Relaxed surfaces of Ni2Si (P63/mmc)

Miller indices refer to the conventional cell with roughly a = 3.9 Å, c = 4.9 Å. A slab's termination, or an adsorbate's site, needn't be the most stable one. Unless it was free, the lattice is the bulk crystal's, which may come from another functional.

A (11-20) slab with Cl added as an adsorbate (1 Cl, 40 Ni and 20 Si atoms), relaxed in RPBE with the first 36 atoms held:
61
Lattice="5.0311 6.8246 0 -5.0311 6.8246 0 0 0 21.8604" pbc="T T F"
Ni -1.258 5.87 5.616
Ni 3.773 5.87 5.616
Ni -3.773 7.779 5.616
Ni 1.258 7.779 5.616
Si -3.773 5.474 5.674
Si 1.258 5.474 5.674
Si -1.258 8.176 5.674
Si 3.773 8.176 5.674
Ni -2.516 3.412 5.886
Ni 0 3.412 5.886
Ni 2.516 3.412 5.886
Ni 0 10.237 5.886
Si 1.258 2.195 7.589
Si -1.258 4.629 7.589
Si 1.258 9.02 7.589
Si -1.258 11.454 7.589
Ni 0 0 7.728
Ni -2.516 6.825 7.728
Ni 0 6.825 7.728
Ni 2.516 6.825 7.728
Ni -1.258 2.294 7.785
Ni 1.258 4.531 7.785
Ni -1.258 9.119 7.785
Ni 1.258 11.355 7.785
Ni -2.516 3.412 9.68
Ni 0 3.412 9.68
Ni 2.516 3.412 9.68
Si -3.773 5.687 9.68
Ni -1.258 5.687 9.68
Si 1.258 5.687 9.68
Ni 3.773 5.687 9.68
Ni -3.773 7.962 9.68
Si -1.258 7.962 9.68
Ni 1.258 7.962 9.68
Si 3.773 7.962 9.68
Ni 0 10.237 9.68
Ni -1.273 2.33 11.588
Ni 1.216 4.501 11.576
Ni -5.025 6.816 11.615
Ni 0.006 6.818 11.645
Ni 2.52 6.823 11.628
Ni -1.267 9.113 11.567
Ni 1.327 11.316 11.567
Ni -2.501 6.796 11.731
Si 1.258 2.186 11.786
Si -1.247 4.651 11.767
Si 1.271 9.011 11.793
Si -1.248 11.444 11.759
Ni 0.017 3.401 13.536
Ni -2.504 10.231 13.469
Ni -0.003 10.219 13.453
Ni -2.517 3.507 13.563
Si -3.939 5.532 13.577
Si 1.388 5.504 13.623
Si 3.738 8.141 13.624
Si -1.274 8.163 13.679
Ni -1.01 5.877 13.823
Ni 3.757 5.869 13.753
Ni -3.823 7.807 13.76
Ni 1.265 7.789 13.758
Cl -1.258 4.271 15.461

A (11-20) slab with Cl added as an adsorbate (1 Cl, 40 Ni and 20 Si atoms), relaxed in RPBE with the first 36 atoms held:
61
Lattice="5.0311 6.8246 0 -5.0311 6.8246 0 0 0 21.8604" pbc="T T F"
Ni -1.258 5.87 5.616
Ni 3.773 5.87 5.616
Ni -3.773 7.779 5.616
Ni 1.258 7.779 5.616
Si -3.773 5.474 5.674
Si 1.258 5.474 5.674
Si -1.258 8.176 5.674
Si 3.773 8.176 5.674
Ni -2.516 3.412 5.886
Ni 0 3.412 5.886
Ni 2.516 3.412 5.886
Ni 0 10.237 5.886
Si 1.258 2.195 7.589
Si -1.258 4.629 7.589
Si 1.258 9.02 7.589
Si -1.258 11.454 7.589
Ni 0 0 7.728
Ni -2.516 6.825 7.728
Ni 0 6.825 7.728
Ni 2.516 6.825 7.728
Ni -1.258 2.294 7.785
Ni 1.258 4.531 7.785
Ni -1.258 9.119 7.785
Ni 1.258 11.355 7.785
Ni -2.516 3.412 9.68
Ni 0 3.412 9.68
Ni 2.516 3.412 9.68
Si -3.773 5.687 9.68
Ni -1.258 5.687 9.68
Si 1.258 5.687 9.68
Ni 3.773 5.687 9.68
Ni -3.773 7.962 9.68
Si -1.258 7.962 9.68
Ni 1.258 7.962 9.68
Si 3.773 7.962 9.68
Ni 0 10.237 9.68
Ni 0.003 0.023 11.633
Ni -1.187 2.349 11.577
Ni 1.187 4.476 11.577
Ni -2.516 6.825 11.619
Ni -0.003 6.802 11.633
Ni 2.516 6.825 11.645
Ni -1.265 9.103 11.587
Ni 1.265 11.371 11.587
Si 1.264 9.041 11.738
Si -1.264 11.433 11.738
Si 1.274 2.166 11.811
Si -1.274 4.658 11.811
Ni 2.53 3.466 13.466
Ni 0 10.237 13.475
Ni 2.501 10.183 13.466
Ni 0 3.412 13.599
Si 1.344 5.566 13.575
Si 3.688 8.084 13.575
Si -3.747 5.436 13.731
Ni 3.876 5.815 13.723
Ni 1.155 7.834 13.723
Si -1.284 8.213 13.731
Ni -1.3 5.92 13.784
Ni -3.732 7.729 13.784
Cl 0 3.412 15.806

A (11-20) slab with S added as an adsorbate (40 Ni, 1 S and 20 Si atoms), relaxed in RPBE with the first 36 atoms held:
61
Lattice="5.0311 6.8246 0 -5.0311 6.8246 0 0 0 21.8604" pbc="T T F"
Ni -1.258 5.87 5.616
Ni 3.773 5.87 5.616
Ni -3.773 7.779 5.616
Ni 1.258 7.779 5.616
Si -3.773 5.474 5.674
Si 1.258 5.474 5.674
Si -1.258 8.176 5.674
Si 3.773 8.176 5.674
Ni -2.516 3.412 5.886
Ni 0 3.412 5.886
Ni 2.516 3.412 5.886
Ni 0 10.237 5.886
Si 1.258 2.195 7.589
Si -1.258 4.629 7.589
Si 1.258 9.02 7.589
Si -1.258 11.454 7.589
Ni 0 0 7.728
Ni -2.516 6.825 7.728
Ni 0 6.825 7.728
Ni 2.516 6.825 7.728
Ni -1.258 2.294 7.785
Ni 1.258 4.531 7.785
Ni -1.258 9.119 7.785
Ni 1.258 11.355 7.785
Ni -2.516 3.412 9.68
Ni 0 3.412 9.68
Ni 2.516 3.412 9.68
Si -3.773 5.687 9.68
Ni -1.258 5.687 9.68
Si 1.258 5.687 9.68
Ni 3.773 5.687 9.68
Ni -3.773 7.962 9.68
Si -1.258 7.962 9.68
Ni 1.258 7.962 9.68
Si 3.773 7.962 9.68
Ni 0 10.237 9.68
Ni -1.276 2.29 11.55
Ni 0.004 0.008 11.592
Ni 1.349 4.538 11.604
Ni -2.507 6.825 11.593
Ni 0.004 6.8 11.554
Ni -1.285 9.127 11.595
Ni 1.268 11.375 11.62
Si 1.252 9.044 11.721
Si 1.26 2.182 11.809
Si -1.288 4.615 11.757
Ni 2.526 6.83 11.822
Si -1.243 11.464 11.762
Ni -0.007 3.454 13.4
Ni 2.528 10.069 13.488
Ni -2.466 10.234 13.534
Ni 0.025 10.222 13.48
Si 3.964 8.119 13.608
Si 1.114 5.553 13.693
Ni -1.277 5.893 13.727
Ni 0.956 7.857 13.672
Si -1.352 8.187 13.713
Si -3.585 5.312 13.835
Ni 4.176 5.842 13.79
Ni -3.7 7.61 13.751
S 2.642 4.966 15.174

A (11-20) slab with S added as an adsorbate (40 Ni, 1 S and 20 Si atoms), relaxed in RPBE with the first 36 atoms held:
61
Lattice="5.0311 6.8246 0 -5.0311 6.8246 0 0 0 21.8604" pbc="T T F"
Ni -1.258 5.87 5.616
Ni 3.773 5.87 5.616
Ni -3.773 7.779 5.616
Ni 1.258 7.779 5.616
Si -3.773 5.474 5.674
Si 1.258 5.474 5.674
Si -1.258 8.176 5.674
Si 3.773 8.176 5.674
Ni -2.516 3.412 5.886
Ni 0 3.412 5.886
Ni 2.516 3.412 5.886
Ni 0 10.237 5.886
Si 1.258 2.195 7.589
Si -1.258 4.629 7.589
Si 1.258 9.02 7.589
Si -1.258 11.454 7.589
Ni 0 0 7.728
Ni -2.516 6.825 7.728
Ni 0 6.825 7.728
Ni 2.516 6.825 7.728
Ni -1.258 2.294 7.785
Ni 1.258 4.531 7.785
Ni -1.258 9.119 7.785
Ni 1.258 11.355 7.785
Ni -2.516 3.412 9.68
Ni 0 3.412 9.68
Ni 2.516 3.412 9.68
Si -3.773 5.687 9.68
Ni -1.258 5.687 9.68
Si 1.258 5.687 9.68
Ni 3.773 5.687 9.68
Ni -3.773 7.962 9.68
Si -1.258 7.962 9.68
Ni 1.258 7.962 9.68
Si 3.773 7.962 9.68
Ni 0 10.237 9.68
Ni -1.258 2.315 11.609
Ni 1.212 4.519 11.585
Ni -2.51 6.806 11.582
Ni -0.006 6.806 11.582
Ni -1.258 9.075 11.603
Ni 1.303 11.344 11.585
Ni -5.018 6.834 11.692
Ni 2.502 6.834 11.692
Si -1.258 11.395 11.69
Si 1.257 2.209 11.753
Si -1.258 4.664 11.775
Si 1.259 9.033 11.753
Ni -2.532 3.499 13.529
Ni 0.016 3.499 13.529
Ni 2.519 3.454 13.458
Si 3.773 7.947 13.548
Ni -0.004 10.279 13.458
Si -3.775 5.53 13.659
Si 1.259 5.53 13.659
Ni 3.773 5.705 13.709
Ni -3.566 7.806 13.714
Ni 1.051 7.806 13.714
Ni -1.258 5.998 13.75
Si -1.258 8.295 13.814
S -1.258 2.621 15.138

A (11-20) slab with S added as an adsorbate (40 Ni, 1 S and 20 Si atoms), relaxed in RPBE with the first 36 atoms held:
61
Lattice="5.0311 6.8246 0 -5.0311 6.8246 0 0 0 21.8604" pbc="T T F"
Ni -1.258 5.87 5.616
Ni 3.773 5.87 5.616
Ni -3.773 7.779 5.616
Ni 1.258 7.779 5.616
Si -3.773 5.474 5.674
Si 1.258 5.474 5.674
Si -1.258 8.176 5.674
Si 3.773 8.176 5.674
Ni -2.516 3.412 5.886
Ni 0 3.412 5.886
Ni 2.516 3.412 5.886
Ni 0 10.237 5.886
Si 1.258 2.195 7.589
Si -1.258 4.629 7.589
Si 1.258 9.02 7.589
Si -1.258 11.454 7.589
Ni 0 0 7.728
Ni -2.516 6.825 7.728
Ni 0 6.825 7.728
Ni 2.516 6.825 7.728
Ni -1.258 2.294 7.785
Ni 1.258 4.531 7.785
Ni -1.258 9.119 7.785
Ni 1.258 11.355 7.785
Ni -2.516 3.412 9.68
Ni 0 3.412 9.68
Ni 2.516 3.412 9.68
Si -3.773 5.687 9.68
Ni -1.258 5.687 9.68
Si 1.258 5.687 9.68
Ni 3.773 5.687 9.68
Ni -3.773 7.962 9.68
Si -1.258 7.962 9.68
Ni 1.258 7.962 9.68
Si 3.773 7.962 9.68
Ni 0 10.237 9.68
Ni -1.246 2.296 11.564
Ni 1.298 4.506 11.587
Ni -2.525 6.801 11.591
Ni -0.006 6.823 11.618
Ni 2.51 6.833 11.632
Ni -1.245 9.156 11.609
Ni 1.188 11.31 11.566
Si 1.246 2.186 11.77
Si -1.27 4.626 11.776
Si 1.243 9.003 11.791
Si -1.274 11.48 11.756
Ni -0.014 13.627 11.77
Ni -0.013 3.387 13.471
Ni 2.507 10.2 13.45
Ni 2.5 3.41 13.581
Si -3.596 5.528 13.585
Ni -0.007 10.407 13.602
Si 1.105 5.479 13.661
Ni -3.616 7.809 13.75
Si 3.785 8.136 13.656
Si -1.187 8.194 13.687
Ni -1.244 5.913 13.762
Ni 3.46 5.856 13.826
Ni 1.22 7.771 13.765
S -1.319 11.028 15.271

A (11-20) slab (20 Ni and 10 Si atoms), relaxed in r2SCAN with the first 6 atoms held:
30
Lattice="4.9262 0 0 0 6.7025 0 0 0 21.7194" pbc="T T F"
Ni 0 0 10.86
Ni 2.463 0 10.86
Si 1.232 2.234 10.86
Ni 3.695 2.234 10.86
Ni 1.232 4.468 10.86
Si 3.695 4.468 10.86
Si 1.232 2.025 6.919
Ni 3.695 2.408 6.881
Ni 1.232 4.295 6.881
Si 3.695 4.677 6.919
Ni 0 0 7.14
Ni 2.463 0 7.14
Si 3.695 1.19 8.814
Si 1.232 5.513 8.814
Ni 0 3.351 8.941
Ni 2.463 3.351 8.941
Ni 1.232 1.102 8.998
Ni 3.695 5.6 8.998
Ni 1.232 1.102 12.722
Ni 3.695 5.6 12.722
Ni 0 3.351 12.778
Ni 2.463 3.351 12.778
Si 3.695 1.19 12.905
Si 1.232 5.513 12.905
Ni 0 0 14.579
Ni 2.463 0 14.579
Si 1.232 2.025 14.801
Ni 3.695 2.408 14.838
Ni 1.232 4.295 14.838
Si 3.695 4.677 14.801

A (11-20) slab with Cl added as an adsorbate (1 Cl, 40 Ni and 20 Si atoms), relaxed in r2SCAN with the first 36 atoms held:
61
Lattice="4.9262 6.7025 0 -4.9262 6.7025 0 0 0 21.7194" pbc="T T F"
Ni -1.232 2.408 5.631
Ni 1.232 4.295 5.631
Ni -1.232 9.11 5.631
Ni 1.232 10.997 5.631
Si 1.232 2.025 5.669
Si -1.232 4.677 5.669
Si 1.232 8.728 5.669
Si -1.232 11.38 5.669
Ni 0 0 5.89
Ni -2.463 6.703 5.89
Ni 0 6.703 5.89
Ni 2.463 6.703 5.89
Si -3.695 5.513 7.564
Si 1.232 5.513 7.564
Si -1.232 7.892 7.564
Si 3.695 7.892 7.564
Ni -2.463 3.351 7.691
Ni 0 3.351 7.691
Ni 2.463 3.351 7.691
Ni -1.232 5.6 7.748
Ni 3.695 5.6 7.748
Ni -3.695 7.805 7.748
Ni 1.232 7.805 7.748
Ni 0 10.054 7.691
Ni 0 0 9.61
Ni -1.232 2.234 9.61
Si 1.232 2.234 9.61
Si -1.232 4.468 9.61
Ni 1.232 4.468 9.61
Ni -2.463 6.703 9.61
Ni 0 6.703 9.61
Ni 2.463 6.703 9.61
Ni -1.232 8.937 9.61
Si 1.232 8.937 9.61
Si -1.232 11.171 9.61
Ni 1.232 11.171 9.61
Ni -2.456 3.357 11.541
Ni 0.005 3.356 11.524
Ni 2.469 3.359 11.512
Ni -1.273 5.633 11.474
Ni 3.76 5.643 11.461
Ni -3.705 7.766 11.481
Ni 1.226 7.809 11.463
Si 1.243 5.519 11.646
Ni 0.014 10.08 11.617
Si -3.685 5.489 11.651
Si -1.23 7.904 11.672
Si 3.709 7.906 11.682
Ni 0.013 6.71 13.327
Ni 2.461 6.716 13.316
Ni -2.447 6.713 13.402
Si -1.384 11.324 13.439
Ni -0.001 13.322 13.419
Si 1.199 2.065 13.48
Si -1.098 4.649 13.489
Si 1.222 8.739 13.542
Ni -1.223 2.404 13.607
Ni 1.222 4.295 13.6
Ni -1.282 9.087 13.606
Ni 1.479 10.991 13.668
Cl -3.687 5.876 15.265

A (11-20) slab with Cl added as an adsorbate (1 Cl, 40 Ni and 20 Si atoms), relaxed in r2SCAN with the first 36 atoms held:
61
Lattice="4.9262 6.7025 0 -4.9262 6.7025 0 0 0 21.7194" pbc="T T F"
Ni -1.232 2.408 5.631
Ni 1.232 4.295 5.631
Ni -1.232 9.11 5.631
Ni 1.232 10.997 5.631
Si 1.232 2.025 5.669
Si -1.232 4.677 5.669
Si 1.232 8.728 5.669
Si -1.232 11.38 5.669
Ni 0 0 5.89
Ni -2.463 6.703 5.89
Ni 0 6.703 5.89
Ni 2.463 6.703 5.89
Si -3.695 5.513 7.564
Si 1.232 5.513 7.564
Si -1.232 7.892 7.564
Si 3.695 7.892 7.564
Ni -2.463 3.351 7.691
Ni 0 3.351 7.691
Ni 2.463 3.351 7.691
Ni -1.232 5.6 7.748
Ni 3.695 5.6 7.748
Ni -3.695 7.805 7.748
Ni 1.232 7.805 7.748
Ni 0 10.054 7.691
Ni 0 0 9.61
Ni -1.232 2.234 9.61
Si 1.232 2.234 9.61
Si -1.232 4.468 9.61
Ni 1.232 4.468 9.61
Ni -2.463 6.703 9.61
Ni 0 6.703 9.61
Ni 2.463 6.703 9.61
Ni -1.232 8.937 9.61
Si 1.232 8.937 9.61
Si -1.232 11.171 9.61
Ni 1.232 11.171 9.61
Ni -2.468 3.359 11.48
Ni -1.233 5.594 11.459
Ni 3.696 5.594 11.459
Ni -3.695 7.81 11.49
Ni 1.232 7.804 11.508
Ni 0.005 10.061 11.48
Ni -0.011 3.334 11.577
Si -1.223 7.861 11.617
Si 3.686 7.861 11.617
Ni -2.452 10.036 11.577
Si -3.695 5.497 11.682
Si 1.232 5.482 11.677
Ni -0.012 6.629 13.339
Ni 2.475 6.629 13.339
Ni -2.45 6.717 13.322
Ni 4.913 6.717 13.322
Ni -1.395 2.326 13.536
Si -1.291 4.614 13.487
Ni -1.068 9.029 13.536
Si -1.172 11.316 13.487
Ni 1.232 4.264 13.604
Ni 1.232 10.863 13.585
Si 1.232 1.969 13.668
Si 1.232 8.582 13.696
Cl 1.232 2.954 15.665

A (11-20) slab with Cl added as an adsorbate (1 Cl, 40 Ni and 20 Si atoms), relaxed in r2SCAN with the first 36 atoms held:
61
Lattice="4.9262 6.7025 0 -4.9262 6.7025 0 0 0 21.7194" pbc="T T F"
Ni -1.232 2.408 5.631
Ni 1.232 4.295 5.631
Ni -1.232 9.11 5.631
Ni 1.232 10.997 5.631
Si 1.232 2.025 5.669
Si -1.232 4.677 5.669
Si 1.232 8.728 5.669
Si -1.232 11.38 5.669
Ni 0 0 5.89
Ni -2.463 6.703 5.89
Ni 0 6.703 5.89
Ni 2.463 6.703 5.89
Si -3.695 5.513 7.564
Si 1.232 5.513 7.564
Si -1.232 7.892 7.564
Si 3.695 7.892 7.564
Ni -2.463 3.351 7.691
Ni 0 3.351 7.691
Ni 2.463 3.351 7.691
Ni -1.232 5.6 7.748
Ni 3.695 5.6 7.748
Ni -3.695 7.805 7.748
Ni 1.232 7.805 7.748
Ni 0 10.054 7.691
Ni 0 0 9.61
Ni -1.232 2.234 9.61
Si 1.232 2.234 9.61
Si -1.232 4.468 9.61
Ni 1.232 4.468 9.61
Ni -2.463 6.703 9.61
Ni 0 6.703 9.61
Ni 2.463 6.703 9.61
Ni -1.232 8.937 9.61
Si 1.232 8.937 9.61
Si -1.232 11.171 9.61
Ni 1.232 11.171 9.61
Ni -0.002 3.333 11.527
Ni -2.463 3.351 11.533
Ni 2.463 3.351 11.537
Ni -1.234 5.588 11.481
Ni 3.764 5.655 11.471
Ni -3.764 7.75 11.471
Ni 1.234 7.817 11.481
Ni 0.002 10.072 11.527
Si 1.243 5.527 11.63
Si -1.243 7.878 11.63
Si -3.674 5.482 11.694
Si 3.674 7.923 11.694
Ni 0 6.703 13.334
Ni 2.45 6.652 13.322
Ni -2.45 6.753 13.322
Ni 0 0 13.444
Si 1.314 2.11 13.439
Si -1.314 11.295 13.439
Ni -1.229 2.454 13.637
Ni 1.136 4.343 13.578
Si -1.263 4.708 13.585
Si 1.263 8.697 13.585
Ni -1.136 9.062 13.578
Ni 1.229 10.951 13.637
Cl 0 0 15.611

A (11-20) slab (40 Ni and 20 Si atoms), relaxed in r2SCAN with the first 36 atoms held:
60
Lattice="4.9262 6.7025 0 -4.9262 6.7025 0 0 0 21.7194" pbc="T T F"
Ni -1.232 2.408 5.631
Ni 1.232 4.295 5.631
Ni -1.232 9.11 5.631
Ni 1.232 10.997 5.631
Si 1.232 2.025 5.669
Si -1.232 4.677 5.669
Si 1.232 8.728 5.669
Si -1.232 11.38 5.669
Ni 0 0 5.89
Ni -2.463 6.703 5.89
Ni 0 6.703 5.89
Ni 2.463 6.703 5.89
Si -3.695 5.513 7.564
Si 1.232 5.513 7.564
Si -1.232 7.892 7.564
Si 3.695 7.892 7.564
Ni -2.463 3.351 7.691
Ni 0 3.351 7.691
Ni 2.463 3.351 7.691
Ni -1.232 5.6 7.748
Ni 3.695 5.6 7.748
Ni -3.695 7.805 7.748
Ni 1.232 7.805 7.748
Ni 0 10.054 7.691
Ni 0 0 9.61
Ni -1.232 2.234 9.61
Si 1.232 2.234 9.61
Si -1.232 4.468 9.61
Ni 1.232 4.468 9.61
Ni -2.463 6.703 9.61
Ni 0 6.703 9.61
Ni 2.463 6.703 9.61
Ni -1.232 8.937 9.61
Si 1.232 8.937 9.61
Si -1.232 11.171 9.61
Ni 1.232 11.171 9.61
Ni -2.461 3.348 11.521
Ni 0.001 3.351 11.527
Ni 2.464 3.355 11.523
Ni -1.231 5.6 11.474
Ni 3.698 5.605 11.469
Ni -3.695 7.804 11.474
Ni 1.23 7.802 11.47
Ni 0.002 10.055 11.539
Si -3.695 5.512 11.656
Si 1.231 5.511 11.659
Si -1.23 7.892 11.653
Si 3.696 7.896 11.661
Ni -2.462 6.705 13.331
Ni -0.001 6.709 13.33
Ni 2.464 6.701 13.325
Ni 0.001 13.398 13.331
Si 1.232 8.728 13.549
Si -1.227 11.376 13.544
Si 1.222 2.018 13.559
Ni -1.235 2.421 13.593
Ni 1.233 4.284 13.59
Si -1.223 4.687 13.561
Ni -1.25 9.107 13.587
Ni 1.257 10.995 13.59

A (11-20) slab with H added as an adsorbate (1 H, 40 Ni and 20 Si atoms), relaxed in r2SCAN with the first 36 atoms held:
61
Lattice="4.9262 6.7025 0 -4.9262 6.7025 0 0 0 21.7194" pbc="T T F"
Ni -1.232 2.408 5.631
Ni 1.232 4.295 5.631
Ni -1.232 9.11 5.631
Ni 1.232 10.997 5.631
Si 1.232 2.025 5.669
Si -1.232 4.677 5.669
Si 1.232 8.728 5.669
Si -1.232 11.38 5.669
Ni 0 0 5.89
Ni -2.463 6.703 5.89
Ni 0 6.703 5.89
Ni 2.463 6.703 5.89
Si -3.695 5.513 7.564
Si 1.232 5.513 7.564
Si -1.232 7.892 7.564
Si 3.695 7.892 7.564
Ni -2.463 3.351 7.691
Ni 0 3.351 7.691
Ni 2.463 3.351 7.691
Ni -1.232 5.6 7.748
Ni 3.695 5.6 7.748
Ni -3.695 7.805 7.748
Ni 1.232 7.805 7.748
Ni 0 10.054 7.691
Ni 0 0 9.61
Ni -1.232 2.234 9.61
Si 1.232 2.234 9.61
Si -1.232 4.468 9.61
Ni 1.232 4.468 9.61
Ni -2.463 6.703 9.61
Ni 0 6.703 9.61
Ni 2.463 6.703 9.61
Ni -1.232 8.937 9.61
Si 1.232 8.937 9.61
Si -1.232 11.171 9.61
Ni 1.232 11.171 9.61
Ni -1.231 5.598 11.462
Ni 3.695 5.606 11.482
Ni -3.722 7.782 11.47
Ni 1.257 7.785 11.473
Ni -2.463 10.044 11.518
Ni 0.001 10.046 11.521
Ni 0 3.338 11.565
Si 3.696 7.885 11.609
Ni 2.464 10.042 11.557
Si -3.702 5.498 11.679
Si 1.24 5.501 11.675
Si -1.233 7.89 11.662
Ni -2.463 6.682 13.319
Ni 0.002 6.678 13.321
Ni -0.015 0.052 13.394
Ni 2.479 6.75 13.393
Si 1.3 2.037 13.521
Si -1.232 4.643 13.529
Si 1.166 8.734 13.53
Si -1.224 11.377 13.544
Ni -1.242 2.345 13.606
Ni 1.281 4.293 13.604
Ni -1.228 9.125 13.6
Ni 1.2 10.988 13.608
H 3.693 7.51 14.342

A (11-20) slab with H added as an adsorbate (1 H, 40 Ni and 20 Si atoms), relaxed in r2SCAN with the first 36 atoms held:
61
Lattice="4.9262 6.7025 0 -4.9262 6.7025 0 0 0 21.7194" pbc="T T F"
Ni -1.232 2.408 5.631
Ni 1.232 4.295 5.631
Ni -1.232 9.11 5.631
Ni 1.232 10.997 5.631
Si 1.232 2.025 5.669
Si -1.232 4.677 5.669
Si 1.232 8.728 5.669
Si -1.232 11.38 5.669
Ni 0 0 5.89
Ni -2.463 6.703 5.89
Ni 0 6.703 5.89
Ni 2.463 6.703 5.89
Si -3.695 5.513 7.564
Si 1.232 5.513 7.564
Si -1.232 7.892 7.564
Si 3.695 7.892 7.564
Ni -2.463 3.351 7.691
Ni 0 3.351 7.691
Ni 2.463 3.351 7.691
Ni -1.232 5.6 7.748
Ni 3.695 5.6 7.748
Ni -3.695 7.805 7.748
Ni 1.232 7.805 7.748
Ni 0 10.054 7.691
Ni 0 0 9.61
Ni -1.232 2.234 9.61
Si 1.232 2.234 9.61
Si -1.232 4.468 9.61
Ni 1.232 4.468 9.61
Ni -2.463 6.703 9.61
Ni 0 6.703 9.61
Ni 2.463 6.703 9.61
Ni -1.232 8.937 9.61
Si 1.232 8.937 9.61
Si -1.232 11.171 9.61
Ni 1.232 11.171 9.61
Ni 0.001 3.342 11.545
Ni -2.463 3.351 11.519
Ni 2.463 3.351 11.514
Ni -1.229 5.598 11.472
Ni 3.738 5.634 11.471
Ni -3.738 7.771 11.471
Ni 1.229 7.807 11.472
Ni -0.001 10.063 11.545
Si -3.677 5.489 11.678
Si 1.247 5.515 11.659
Si -1.247 7.89 11.659
Si 3.677 7.916 11.678
Ni -2.462 6.706 13.335
Ni 0 6.703 13.329
Ni 2.462 6.699 13.335
Ni 0 0 13.41
Si 1.24 2.037 13.516
Si -1.24 11.368 13.516
Ni -1.251 2.427 13.619
Ni 1.233 4.296 13.597
Si -1.225 4.687 13.562
Si 1.225 8.718 13.562
Ni -1.233 9.109 13.597
Ni 1.251 10.978 13.619
H 0 0 14.867

A (11-20) slab with S added as an adsorbate (40 Ni, 1 S and 20 Si atoms), relaxed in r2SCAN with the first 36 atoms held:
61
Lattice="4.9262 6.7025 0 -4.9262 6.7025 0 0 0 21.7194" pbc="T T F"
Ni -1.232 2.408 5.631
Ni 1.232 4.295 5.631
Ni -1.232 9.11 5.631
Ni 1.232 10.997 5.631
Si 1.232 2.025 5.669
Si -1.232 4.677 5.669
Si 1.232 8.728 5.669
Si -1.232 11.38 5.669
Ni 0 0 5.89
Ni -2.463 6.703 5.89
Ni 0 6.703 5.89
Ni 2.463 6.703 5.89
Si -3.695 5.513 7.564
Si 1.232 5.513 7.564
Si -1.232 7.892 7.564
Si 3.695 7.892 7.564
Ni -2.463 3.351 7.691
Ni 0 3.351 7.691
Ni 2.463 3.351 7.691
Ni -1.232 5.6 7.748
Ni 3.695 5.6 7.748
Ni -3.695 7.805 7.748
Ni 1.232 7.805 7.748
Ni 0 10.054 7.691
Ni 0 0 9.61
Ni -1.232 2.234 9.61
Si 1.232 2.234 9.61
Si -1.232 4.468 9.61
Ni 1.232 4.468 9.61
Ni -2.463 6.703 9.61
Ni 0 6.703 9.61
Ni 2.463 6.703 9.61
Ni -1.232 8.937 9.61
Si 1.232 8.937 9.61
Si -1.232 11.171 9.61
Ni 1.232 11.171 9.61
Ni 1.214 7.807 11.445
Ni 0.006 3.357 11.488
Ni 2.466 3.369 11.46
Ni -1.236 5.576 11.522
Ni 3.769 5.596 11.498
Ni -3.725 7.8 11.493
Ni 2.469 10.04 11.484
Si -3.69 5.507 11.644
Si 1.199 5.523 11.647
Si -1.247 7.866 11.604
Si 3.683 7.91 11.697
Ni 0.011 10.053 11.697
Ni -2.444 6.719 13.345
Ni 2.449 6.659 13.269
Ni 0.005 6.87 13.339
Ni -4.89 6.723 13.385
Si 1.411 8.782 13.473
Ni -1.495 9.033 13.521
Si 1.158 2.012 13.585
Ni -1.149 2.581 13.596
Ni 1.22 4.261 13.571
Ni 1.646 11.021 13.617
Si -1.367 11.302 13.553
Si -1.032 4.841 13.708
S 0.158 11.901 14.998

A (11-20) slab with S added as an adsorbate (40 Ni, 1 S and 20 Si atoms), relaxed in r2SCAN with the first 36 atoms held:
61
Lattice="4.9262 6.7025 0 -4.9262 6.7025 0 0 0 21.7194" pbc="T T F"
Ni -1.232 2.408 5.631
Ni 1.232 4.295 5.631
Ni -1.232 9.11 5.631
Ni 1.232 10.997 5.631
Si 1.232 2.025 5.669
Si -1.232 4.677 5.669
Si 1.232 8.728 5.669
Si -1.232 11.38 5.669
Ni 0 0 5.89
Ni -2.463 6.703 5.89
Ni 0 6.703 5.89
Ni 2.463 6.703 5.89
Si -3.695 5.513 7.564
Si 1.232 5.513 7.564
Si -1.232 7.892 7.564
Si 3.695 7.892 7.564
Ni -2.463 3.351 7.691
Ni 0 3.351 7.691
Ni 2.463 3.351 7.691
Ni -1.232 5.6 7.748
Ni 3.695 5.6 7.748
Ni -3.695 7.805 7.748
Ni 1.232 7.805 7.748
Ni 0 10.054 7.691
Ni 0 0 9.61
Ni -1.232 2.234 9.61
Si 1.232 2.234 9.61
Si -1.232 4.468 9.61
Ni 1.232 4.468 9.61
Ni -2.463 6.703 9.61
Ni 0 6.703 9.61
Ni 2.463 6.703 9.61
Ni -1.232 8.937 9.61
Si 1.232 8.937 9.61
Si -1.232 11.171 9.61
Ni 1.232 11.171 9.61
Ni -2.469 3.367 11.482
Ni -1.275 5.614 11.484
Ni 3.744 5.612 11.485
Ni -3.691 7.783 11.503
Ni 1.23 7.851 11.504
Ni 0.004 10.072 11.479
Ni -0.013 3.353 11.56
Si 1.236 5.569 11.577
Si -1.234 7.885 11.644
Si 3.696 7.881 11.64
Ni -2.451 10.041 11.598
Si -3.692 5.477 11.665
Ni 0.009 6.663 13.316
Ni 2.464 6.661 13.313
Si 1.156 2.248 13.41
Ni -2.441 6.625 13.382
Ni -0.011 13.328 13.392
Si -1.233 4.637 13.535
Si -1.235 11.323 13.528
Ni -1.401 2.396 13.56
Ni 1.224 4.453 13.552
Ni -1.006 9.084 13.567
Ni 1.235 10.87 13.601
Si 1.247 8.61 13.686
S -3.668 7.47 14.984
